Relaxed structures from a DFT study of these cases:
- W on In's site with added H near the interface of amorphous HfO2 on amorphous In3GaZn2O8
- W on In's site near the interface of amorphous HfO2 on amorphous In3GaZn2O8

They can include metastable forms and reference structures, such as a clean host or a free molecule. Learned potentials proposed many of the starting structures, and made any amorphous part.

A periodic cell (Ga10Hf40In29O160WZn20, charge +2, net moment 1 μB), relaxed in r2SCAN:
260
Lattice="11 0 0 0 11 0 0 0 26.6804" pbc="T T T"
O 4.346 5.748 0.336
In 1.719 9.245 0.251
O 5.055 0.033 0.518
Ga 0.834 4.084 0.749
O 3.467 8.262 0.731
O 10.508 5.398 0.929
In 9.635 1.832 0.957
Zn 5.035 1.898 1.07
O 0.403 7.792 1.141
O 6.999 5.307 1.424
Zn 6.897 7.386 1.408
O 7.402 9.648 1.468
O 8.845 7.341 1.589
In 9.581 9.399 1.787
In 1.884 0.961 1.912
O 0.572 2.611 1.923
In 4.86 9.507 1.937
O 0.663 10.239 1.875
O 1.937 5.06 1.984
In 3.645 6.518 2.115
Zn 7.185 0.449 2.163
In 8.87 5.262 2.338
O 3.548 2.173 2.402
Zn 5.897 4.127 2.422
Ga 0.716 6.449 2.412
O 9.194 0.418 2.493
O 6.398 2.285 2.501
O 9.122 3.2 2.79
O 5.387 7.615 2.767
O 3.109 10.422 2.894
Zn 2.998 3.806 3.273
O 2.093 7.34 3.316
O 4.587 5.014 3.471
O 5.774 10.729 3.509
In 1.494 9.264 3.626
O 10.492 5.913 3.68
Zn 4.219 0.863 3.792
Zn 7.715 2.382 3.947
O 10.225 9.085 3.886
In 10.959 3.388 3.986
O 7.875 5.625 4.249
O 0.619 1.299 4.296
In 9.91 0.113 4.517
In 5.771 6.563 4.641
In 9.23 7.373 4.677
O 1.824 3.948 4.773
O 7.982 0.676 4.991
O 7.273 8.07 4.973
In 6.614 9.944 5.268
O 3.469 1.396 5.449
O 3.818 6.907 5.615
O 7.022 3.072 5.668
O 9.773 3.684 5.675
O 1.817 9.415 5.675
Ga 8.077 4.624 5.834
In 1.504 1.133 6.203
In 2.552 5.297 6.156
O 4.706 9.74 6.273
O 6.263 5.447 6.35
Ga 3.312 8.503 6.354
O 10.618 0 6.544
O 9.947 7.889 6.577
Zn 5.386 3.583 6.672
Ga 4.236 0.449 6.827
In 7.571 1.418 6.982
Zn 0.354 9.161 6.973
O 7.319 10.35 7.223
O 5.505 1.62 7.433
O 3.764 4.2 7.424
O 8.732 5.308 7.502
O 0.987 5.473 7.486
In 10.541 3.93 7.684
O 2.728 0.302 7.872
O 0.806 2.198 7.938
Ga 9.225 7.016 7.971
O 2.692 8.114 8.043
O 9.009 2.341 8.11
Zn 6.585 5.98 8.129
In 10.273 0.587 8.545
O 7.578 7.488 8.828
Zn 1.519 6.718 8.88
O 0.46 9.707 8.915
O 6.243 4.284 9.02
In 6.928 9.563 9.058
Zn 5.35 1.183 9.407
Zn 2.089 1.821 9.366
O 10.508 7.055 9.355
In 2.654 9.75 9.389
In 4.21 4.309 9.459
O 8.939 10.061 9.647
O 7.204 1.288 9.724
O 4.902 10.257 9.689
In 7.954 3.371 9.799
O 10 4.234 9.811
O 3.94 2.33 9.888
O 5.07 6.965 9.934
O 2.774 5.631 10.203
Ga 10.296 8.862 10.18
O 10.371 1.13 10.527
O 1.977 7.934 10.649
O 2.363 0.292 10.768
Ga 9.802 5.884 10.801
O 1.619 2.885 11.126
In 7.057 7.116 11.146
W 3.747 7.179 11.14
In 8.417 0.555 11.239
O 7.991 5.283 11.207
O 6.77 9.166 11.205
O 9.17 7.668 11.324
In 10.578 2.971 11.596
Ga 5.231 10.094 11.667
Zn 0.756 0.323 11.798
O 8.475 2.683 11.797
O 10.933 9.524 11.908
In 3.583 1.835 11.95
O 3.824 8.892 11.989
O 4.031 3.969 12.114
In 2.03 4.686 12.079
O 5.497 0.869 12.238
O 10.907 5.233 12.158
O 5.333 6.731 12.502
In 1.409 8.306 12.794
Zn 8.016 4.202 12.934
O 2.689 6.57 12.906
O 10.873 1.442 13.126
In 9.192 8.776 13.127
O 8.247 10.694 13.091
Ga 4.909 5.065 13.272
O 2.65 0.933 13.583
O 6.359 4.115 13.812
O 10.757 7.487 13.839
O 5.35 9.883 13.764
O 1.233 3.895 13.94
O 7.733 7.56 13.922
Zn 5.895 8.028 14.006
Hf 6.41 0.486 14.303
O 9.215 4.54 14.397
Hf 10.976 5.55 14.374
Zn 3.461 10.326 14.368
Zn 9.795 0.674 14.645
Hf 1.204 1.979 14.698
O 2.319 8.701 14.65
O 4.287 5.324 15.008
O 5.185 1.938 15.114
O 8.113 0.445 15.432
O 0.505 10.893 15.359
Hf 3.19 7.039 15.494
O 10.45 2.39 15.639
Zn 8.257 6.702 15.551
O 4.969 7.996 15.695
Hf 5.802 3.912 15.802
O 1.491 5.947 15.775
O 2.462 2.342 16.236
O 9.993 5.944 16.22
O 5.893 10.809 16.226
O 3.14 10.684 16.293
O 7.473 2.812 16.368
Hf 9.27 3.829 16.428
O 6.914 5.483 16.385
Hf 1.37 9.747 16.716
Hf 4.341 1.194 16.886
O 7.691 7.983 17.006
Hf 5.862 8.968 17.244
O 2.557 7.833 17.308
Hf 7.805 0.93 17.357
O 4.618 3.425 17.356
O 10.839 8.282 17.372
O 0.163 4.122 17.559
Hf 0.632 6.378 17.637
O 9.51 10.704 17.671
Hf 2.055 3.32 17.914
O 9.26 2.114 18.228
O 8.649 4.671 18.186
O 5.959 1.301 18.34
Hf 9.081 8.821 18.337
Hf 7.098 6.033 18.357
O 5.351 7.421 18.448
O 4.52 9.94 18.539
O 7.257 10.046 18.544
O 1.306 10.695 18.478
O 3.374 1.876 18.691
O 2.189 5.205 18.689
O 0.907 2.164 19.124
Hf 10.501 0.59 19.245
O 5.998 4.824 19.334
Hf 10.069 3.707 19.431
Hf 3.646 8.181 19.422
Hf 5.249 3.015 19.466
O 10.696 5.896 19.484
O 8.365 7.214 19.483
O 1.53 7.753 19.768
O 10.04 9.502 19.997
Hf 2.515 0.698 20.127
Hf 5.92 10.736 20.065
O 6.84 2.45 20.517
Hf 1.549 5.808 20.635
O 3.655 6.575 20.646
O 9.829 1.974 20.698
O 8.715 4.527 20.709
O 4.53 1.062 20.751
O 2.736 9.739 20.761
O 5.096 9.06 20.926
O 0.642 0.21 21.014
O 0.492 4.023 21.033
O 4.29 3.708 21.144
Hf 9.307 6.365 21.144
Hf 0.719 9.093 21.208
O 7.355 10.684 21.403
O 2.302 1.954 21.735
O 0.115 6.994 21.875
Hf 7.517 3.496 22.001
Hf 0.314 2.172 22.091
O 8.039 7.621 22.092
Hf 4.41 5.508 22.229
O 6.423 5.208 22.387
O 2.271 5.656 22.53
Hf 3.912 9.153 22.619
Hf 4.161 2.173 22.668
Hf 8.218 9.533 22.674
O 1.972 8.575 22.838
O 10.231 9.41 22.802
O 4.2 0.053 23.127
O 8.871 5.368 23.074
O 6.206 2.375 23.26
O 8.921 2.615 23.281
O 4.805 7.379 23.281
O 4.041 4.069 23.632
O 0.603 0.689 23.722
O 0.45 3.276 23.82
Hf 7.27 6.588 23.804
Hf 1.355 6.87 23.828
O 7.281 8.647 24.27
O 8.62 10.92 24.269
O 3.222 1.857 24.572
Hf 9.73 4.22 24.553
Hf 7.533 1.711 24.682
Hf 10.517 10.261 24.694
O 6.141 0.194 24.927
O 10.941 5.915 24.918
O 3.75 9.21 24.867
O 5.765 5.804 25.001
O 2.805 6.303 25.056
O 0.584 8.506 25.243
Hf 4.132 0.134 25.264
Hf 1.175 1.912 25.261
O 8.054 3.51 25.497
O 8.418 6.257 25.492
Hf 3.857 4.32 25.604
Hf 4.488 7.382 25.59
Hf 7.288 9.884 26.063
O 10.843 0.586 26.2
O 10.604 3.137 26.205
O 9.294 9.152 26.223
O 2.178 3.502 26.307
Zn 6.767 4.689 26.297
O 5.303 3.162 26.352
Hf 10.035 7.118 26.362
O 2.378 0.306 26.496
O 6.032 8.301 26.559
O 7.923 0.964 26.665

A periodic cell (Ga10Hf40In29O160WZn20, charge +2, net moment 1 μB), relaxed in r2SCAN:
260
Lattice="11 0 0 0 11 0 0 0 26.6804" pbc="T T T"
O 4.348 5.754 0.334
In 1.721 9.255 0.26
O 5.061 0.036 0.52
O 3.471 8.269 0.729
Ga 0.834 4.093 0.751
O 10.509 5.405 0.924
In 9.633 1.84 0.957
Zn 5.04 1.902 1.076
O 0.406 7.796 1.139
O 7.003 5.314 1.423
Zn 6.902 7.395 1.414
O 7.408 9.656 1.472
O 8.85 7.349 1.585
In 9.593 9.402 1.791
In 1.882 0.965 1.938
O 0.576 2.619 1.922
In 4.861 9.514 1.942
O 0.676 10.236 1.89
O 1.939 5.065 1.986
In 3.65 6.523 2.113
Zn 7.196 0.451 2.181
In 8.877 5.27 2.335
O 3.554 2.175 2.41
Zn 5.907 4.134 2.429
Ga 0.723 6.459 2.413
O 9.208 0.42 2.485
O 6.408 2.291 2.495
O 9.131 3.207 2.782
O 5.388 7.623 2.764
O 3.116 10.424 2.908
Zn 3.007 3.813 3.277
O 2.103 7.346 3.313
O 4.591 5.024 3.465
O 5.778 10.736 3.511
O 10.501 5.921 3.678
In 1.511 9.265 3.655
Zn 4.226 0.87 3.802
Zn 7.724 2.398 3.941
O 10.241 9.09 3.891
In 10.97 3.396 3.981
O 7.888 5.632 4.239
O 0.642 1.3 4.285
In 9.927 0.122 4.511
In 5.771 6.573 4.639
In 9.236 7.38 4.675
O 1.834 3.943 4.78
O 7.278 8.08 4.945
O 7.998 0.686 4.964
In 6.624 9.951 5.264
O 3.476 1.372 5.463
O 3.824 6.91 5.629
O 7.043 3.079 5.663
O 9.79 3.694 5.67
O 1.833 9.379 5.71
Ga 8.089 4.633 5.824
In 1.518 1.159 6.208
In 2.564 5.294 6.164
O 6.279 5.456 6.329
O 4.729 9.728 6.301
Ga 3.334 8.491 6.406
O 10.644 0.017 6.537
O 9.933 7.913 6.578
Zn 5.427 3.586 6.731
Ga 4.242 0.433 6.85
In 7.6 1.427 6.958
Zn 0.348 9.172 6.978
O 7.383 10.356 7.188
O 5.53 1.605 7.408
O 3.776 4.209 7.429
O 8.748 5.319 7.49
O 0.995 5.503 7.486
In 10.559 3.95 7.68
O 2.736 0.31 7.898
O 0.829 2.22 7.94
Ga 9.213 7.031 7.966
O 9.04 2.337 8.095
Zn 6.599 5.95 8.117
O 2.763 8.105 8.119
In 10.3 0.595 8.542
O 7.543 7.494 8.8
O 6.286 4.174 8.878
Zn 1.524 6.732 8.909
O 0.474 9.708 8.917
In 6.955 9.61 9.028
Zn 2.14 1.853 9.35
O 10.495 7.06 9.349
Zn 5.369 1.284 9.386
In 4.261 4.435 9.449
In 2.666 9.749 9.436
O 8.956 10.067 9.631
O 4.966 10.344 9.645
O 7.229 1.268 9.714
In 7.974 3.353 9.776
O 10.008 4.235 9.81
O 3.963 2.43 9.898
O 5.056 6.558 10.026
O 2.709 5.653 10.231
Ga 10.293 8.857 10.173
O 10.381 1.133 10.526
O 1.898 7.974 10.739
O 2.39 0.314 10.782
Ga 9.773 5.88 10.795
O 1.605 2.856 11.135
In 6.985 7.074 11.059
In 8.44 0.555 11.24
O 7.962 5.256 11.187
O 6.795 9.144 11.171
W 3.71 7.136 11.254
O 9.127 7.645 11.303
In 10.563 2.963 11.602
Ga 5.316 10.164 11.602
O 3.929 8.902 11.651
Zn 0.766 0.325 11.794
O 8.469 2.678 11.794
In 3.593 1.871 11.945
O 10.841 9.558 11.915
O 4.009 4.018 12.144
In 1.984 4.659 12.06
O 5.517 0.921 12.244
O 10.875 5.234 12.164
O 5.321 6.764 12.556
In 1.274 8.259 12.777
Zn 7.983 4.191 12.925
O 2.689 6.538 12.887
O 10.846 1.42 13.131
In 9.102 8.774 13.085
O 8.166 10.701 13.085
Ga 4.898 5.081 13.319
O 2.64 0.969 13.576
O 5.258 9.884 13.678
O 6.343 4.123 13.842
O 10.67 7.473 13.846
O 1.197 3.889 13.937
O 7.702 7.596 13.987
Zn 5.877 8.069 14.018
Hf 6.369 0.472 14.293
O 9.181 4.522 14.402
Hf 10.932 5.536 14.37
Zn 3.4 10.35 14.359
O 2.337 8.677 14.533
Zn 9.77 0.661 14.659
Hf 1.174 1.976 14.696
O 4.263 5.334 15.047
O 5.173 1.937 15.13
O 8.075 0.456 15.434
O 0.486 10.88 15.359
Hf 3.167 7.059 15.488
O 10.422 2.38 15.646
Zn 8.243 6.712 15.577
O 1.461 5.967 15.745
O 4.942 8.013 15.701
Hf 5.781 3.914 15.829
O 2.436 2.325 16.238
O 9.969 5.936 16.223
O 5.838 10.772 16.19
O 3.099 10.665 16.288
O 7.45 2.821 16.396
Hf 9.251 3.828 16.435
O 6.894 5.486 16.402
Hf 1.327 9.756 16.755
Hf 4.309 1.174 16.882
O 7.671 7.979 17.037
O 2.504 7.858 17.277
Hf 5.845 8.965 17.25
Hf 7.796 0.942 17.362
O 4.57 3.428 17.366
O 10.806 8.279 17.386
O 0.157 4.125 17.551
Hf 0.612 6.374 17.622
O 9.504 10.712 17.678
Hf 2.055 3.323 17.911
O 9.246 2.122 18.235
O 8.645 4.682 18.192
O 5.938 1.299 18.322
Hf 7.09 6.036 18.369
Hf 9.061 8.83 18.357
O 5.325 7.421 18.454
O 4.506 9.949 18.537
O 7.242 10.062 18.542
O 1.282 10.705 18.498
O 3.355 1.862 18.689
O 2.176 5.218 18.677
O 0.894 2.179 19.131
Hf 10.482 0.605 19.261
O 5.987 4.814 19.328
Hf 10.069 3.72 19.433
Hf 3.646 8.197 19.447
Hf 5.231 3.011 19.466
O 10.692 5.907 19.482
O 8.354 7.22 19.499
O 1.536 7.773 19.779
O 10.025 9.516 20.012
Hf 2.498 0.714 20.146
Hf 5.908 10.749 20.066
O 6.83 2.437 20.506
Hf 1.547 5.821 20.631
O 3.654 6.574 20.646
O 9.814 1.993 20.706
O 8.705 4.536 20.706
O 4.518 1.073 20.753
O 2.726 9.761 20.777
O 5.08 9.067 20.923
O 0.625 0.225 21.026
O 0.482 4.038 21.038
O 4.285 3.713 21.145
Hf 9.306 6.37 21.153
Hf 0.711 9.104 21.219
O 7.34 10.68 21.405
O 2.291 1.969 21.747
O 0.115 7.006 21.874
Hf 7.513 3.49 21.99
Hf 0.3 2.188 22.104
O 8.038 7.627 22.097
Hf 4.41 5.515 22.233
O 6.425 5.207 22.385
O 2.269 5.664 22.527
Hf 3.906 9.165 22.632
Hf 4.156 2.182 22.675
Hf 8.216 9.539 22.679
O 1.969 8.585 22.845
O 10.229 9.413 22.81
O 4.196 0.066 23.131
O 8.876 5.377 23.073
O 6.204 2.379 23.255
O 8.921 2.624 23.278
O 4.804 7.387 23.278
O 4.04 4.076 23.634
O 0.597 0.701 23.729
O 0.448 3.288 23.828
Hf 7.273 6.591 23.805
Hf 1.356 6.876 23.832
O 7.281 8.652 24.273
O 8.62 10.929 24.267
O 3.221 1.867 24.579
Hf 9.726 4.231 24.558
Hf 7.532 1.716 24.682
Hf 10.516 10.266 24.702
O 6.14 0.201 24.926
O 10.943 5.922 24.918
O 3.755 9.219 24.867
O 5.766 5.81 25
O 2.808 6.311 25.054
O 0.587 8.514 25.247
Hf 4.132 0.144 25.272
Hf 1.174 1.917 25.271
O 8.049 3.516 25.494
O 8.422 6.257 25.49
Hf 3.856 4.326 25.606
Hf 4.492 7.389 25.593
Hf 7.287 9.894 26.069
O 10.846 0.588 26.209
O 10.601 3.141 26.207
O 9.293 9.16 26.222
O 2.175 3.514 26.305
Zn 6.762 4.694 26.301
O 5.3 3.165 26.352
Hf 10.038 7.126 26.362
O 2.381 0.316 26.506
O 6.036 8.306 26.561
O 7.925 0.971 26.66

A periodic cell (Ga10Hf40In29O160WZn20, charge +3), relaxed in r2SCAN:
260
Lattice="11 0 0 0 11 0 0 0 26.6804" pbc="T T T"
O 4.346 5.746 0.337
In 1.72 9.25 0.254
O 5.061 0.033 0.52
Ga 0.834 4.09 0.746
O 3.466 8.263 0.735
In 9.634 1.837 0.948
O 10.511 5.404 0.926
Zn 5.026 1.905 1.057
O 0.406 7.795 1.143
O 6.991 5.314 1.422
Zn 6.9 7.394 1.407
O 7.409 9.643 1.467
O 8.849 7.345 1.593
In 9.587 9.403 1.786
In 1.877 0.962 1.924
O 0.57 2.618 1.919
In 4.857 9.508 1.938
O 0.669 10.235 1.889
O 1.936 5.059 1.989
Zn 7.182 0.454 2.127
In 3.644 6.517 2.113
In 8.868 5.269 2.322
O 3.544 2.175 2.391
Zn 5.891 4.132 2.419
Ga 0.716 6.452 2.411
O 9.197 0.424 2.483
O 6.385 2.287 2.487
O 9.119 3.208 2.773
O 5.386 7.617 2.769
O 3.115 10.424 2.907
Zn 2.991 3.803 3.262
O 2.095 7.328 3.33
O 4.581 5.012 3.482
O 5.784 10.732 3.501
In 1.51 9.257 3.638
O 10.497 5.904 3.681
Zn 4.236 0.876 3.772
Zn 7.721 2.362 3.906
O 10.235 9.089 3.891
In 10.951 3.406 3.962
O 7.881 5.639 4.233
O 0.635 1.312 4.276
In 9.93 0.124 4.499
In 5.773 6.569 4.631
In 9.232 7.378 4.666
O 1.819 3.918 4.779
O 8.001 0.677 4.972
O 7.273 8.066 5
In 6.626 9.95 5.252
O 3.496 1.43 5.434
O 7.027 3.068 5.617
O 3.83 6.914 5.636
O 9.779 3.688 5.671
O 1.83 9.383 5.695
Ga 8.084 4.618 5.797
In 2.54 5.314 6.109
In 1.52 1.226 6.181
O 6.258 5.415 6.318
O 4.719 9.753 6.286
Ga 3.333 8.507 6.379
O 10.645 0.045 6.533
Zn 5.354 3.564 6.548
O 9.946 7.911 6.571
Ga 4.25 0.468 6.806
In 7.591 1.439 6.945
Zn 0.336 9.201 6.947
O 7.342 10.375 7.2
O 5.522 1.648 7.407
O 3.753 4.177 7.353
O 8.729 5.331 7.476
O 1.003 5.487 7.48
In 10.535 3.955 7.679
O 2.74 0.359 7.855
O 0.809 2.236 7.935
Ga 9.231 7.036 7.962
O 9.004 2.363 8.107
Zn 6.649 5.952 8.072
O 2.769 8.124 8.104
In 10.28 0.612 8.53
Zn 1.522 6.751 8.844
O 7.566 7.488 8.817
O 0.48 9.715 8.905
In 6.946 9.581 9.024
O 6.253 4.337 9.062
O 10.521 7.067 9.344
In 2.668 9.811 9.347
Zn 5.362 1.251 9.368
Zn 2.101 1.853 9.352
In 4.211 4.345 9.362
O 8.949 10.077 9.623
O 7.209 1.303 9.737
O 4.949 10.323 9.662
In 7.947 3.375 9.804
O 9.989 4.25 9.815
O 3.944 2.383 9.892
O 5.025 6.971 10.025
O 2.81 5.653 10.211
Ga 10.293 8.876 10.158
O 10.374 1.131 10.52
O 1.961 7.919 10.703
O 2.384 0.297 10.765
Ga 9.795 5.894 10.799
O 1.589 2.858 11.102
In 7.03 7.101 11.108
In 8.43 0.562 11.24
O 7.988 5.289 11.233
W 3.693 7.191 11.223
O 6.803 9.162 11.181
O 9.158 7.672 11.295
In 10.555 2.962 11.602
Ga 5.323 10.171 11.615
O 3.904 8.914 11.727
Zn 0.767 0.328 11.793
O 8.467 2.688 11.805
In 3.595 1.84 11.949
O 10.907 9.533 11.896
In 2 4.631 12.057
O 3.988 3.96 12.18
O 10.929 5.271 12.15
O 5.526 0.92 12.253
O 5.27 6.701 12.509
O 2.758 6.518 12.824
In 1.309 8.272 12.806
Zn 7.976 4.197 12.945
O 10.85 1.422 13.121
In 9.134 8.771 13.095
O 8.217 10.69 13.09
Ga 4.868 5.042 13.34
O 2.63 0.931 13.563
O 5.282 9.865 13.665
O 10.699 7.476 13.839
O 1.2 3.878 13.931
O 6.336 4.119 13.855
O 7.702 7.536 13.907
Zn 5.887 8.045 14.009
Hf 6.37 0.471 14.314
O 9.207 4.504 14.391
Hf 10.947 5.528 14.373
Zn 3.422 10.335 14.372
O 2.395 8.633 14.529
Zn 9.768 0.647 14.65
Hf 1.173 1.956 14.701
O 5.171 1.928 15.137
O 4.258 5.325 15.068
O 0.487 10.854 15.34
O 8.073 0.451 15.438
O 10.427 2.359 15.644
Zn 8.228 6.704 15.557
Hf 3.198 7.056 15.561
O 1.468 5.98 15.738
O 4.981 8.002 15.694
Hf 5.783 3.903 15.848
O 2.434 2.308 16.237
O 9.968 5.934 16.207
O 5.824 10.755 16.177
O 3.092 10.65 16.286
O 7.457 2.816 16.394
Hf 9.26 3.819 16.433
O 6.894 5.485 16.398
Hf 1.315 9.758 16.776
Hf 4.304 1.156 16.894
O 7.691 7.983 17.012
O 2.529 7.874 17.31
Hf 5.863 8.962 17.258
Hf 7.808 0.943 17.371
O 4.556 3.421 17.37
O 10.818 8.271 17.384
O 0.162 4.121 17.536
Hf 0.598 6.354 17.625
O 9.519 10.711 17.676
Hf 2.064 3.316 17.912
O 9.251 2.123 18.234
O 8.656 4.683 18.18
O 5.944 1.295 18.315
Hf 7.098 6.032 18.369
O 5.335 7.419 18.449
Hf 9.07 8.829 18.355
O 4.516 9.953 18.532
O 7.252 10.06 18.535
O 1.284 10.712 18.502
O 3.356 1.849 18.69
O 2.172 5.218 18.664
O 0.896 2.183 19.131
Hf 10.484 0.606 19.27
O 5.995 4.804 19.313
Hf 10.073 3.72 19.436
Hf 5.235 3.004 19.47
O 10.692 5.905 19.477
O 8.358 7.222 19.493
Hf 3.649 8.199 19.45
O 1.54 7.774 19.788
O 10.032 9.517 20.008
Hf 5.912 10.749 20.07
Hf 2.502 0.714 20.158
O 6.835 2.431 20.504
Hf 1.551 5.823 20.632
O 3.659 6.567 20.636
O 9.815 1.997 20.707
O 8.701 4.537 20.696
O 4.523 1.071 20.756
O 2.729 9.761 20.778
O 5.083 9.068 20.923
O 0.626 0.226 21.03
O 0.482 4.042 21.037
O 4.289 3.711 21.142
Hf 9.305 6.369 21.157
Hf 0.713 9.103 21.225
O 7.352 10.677 21.397
O 2.293 1.973 21.752
O 0.116 7.002 21.872
Hf 7.519 3.486 21.989
Hf 0.301 2.19 22.108
O 8.037 7.625 22.095
Hf 4.413 5.514 22.231
O 6.427 5.203 22.383
O 2.273 5.666 22.524
Hf 3.907 9.162 22.635
Hf 4.16 2.183 22.678
Hf 8.216 9.536 22.68
O 1.97 8.584 22.847
O 10.228 9.411 22.81
O 4.196 0.064 23.132
O 8.876 5.372 23.069
O 6.207 2.377 23.253
O 8.923 2.622 23.279
O 4.804 7.384 23.277
O 4.04 4.076 23.63
O 0.596 0.7 23.728
O 0.452 3.289 23.828
Hf 7.271 6.587 23.804
Hf 1.357 6.872 23.832
O 7.279 8.646 24.272
O 8.618 10.925 24.271
O 3.224 1.867 24.581
Hf 9.726 4.229 24.558
Hf 7.529 1.715 24.684
Hf 10.515 10.265 24.701
O 6.139 0.198 24.926
O 10.943 5.92 24.918
O 3.753 9.214 24.869
O 5.764 5.807 24.999
O 2.806 6.305 25.056
O 0.585 8.509 25.246
Hf 4.132 0.14 25.27
Hf 1.175 1.916 25.268
O 8.053 3.51 25.5
O 8.423 6.252 25.49
Hf 3.855 4.321 25.603
Hf 4.489 7.382 25.592
Hf 7.286 9.884 26.061
O 10.845 0.587 26.209
O 10.603 3.14 26.204
O 9.294 9.155 26.222
O 5.307 3.162 26.337
O 2.178 3.508 26.308
Zn 6.764 4.691 26.297
Hf 10.039 7.124 26.36
O 2.379 0.309 26.502
O 6.029 8.304 26.562
O 7.917 0.965 26.668
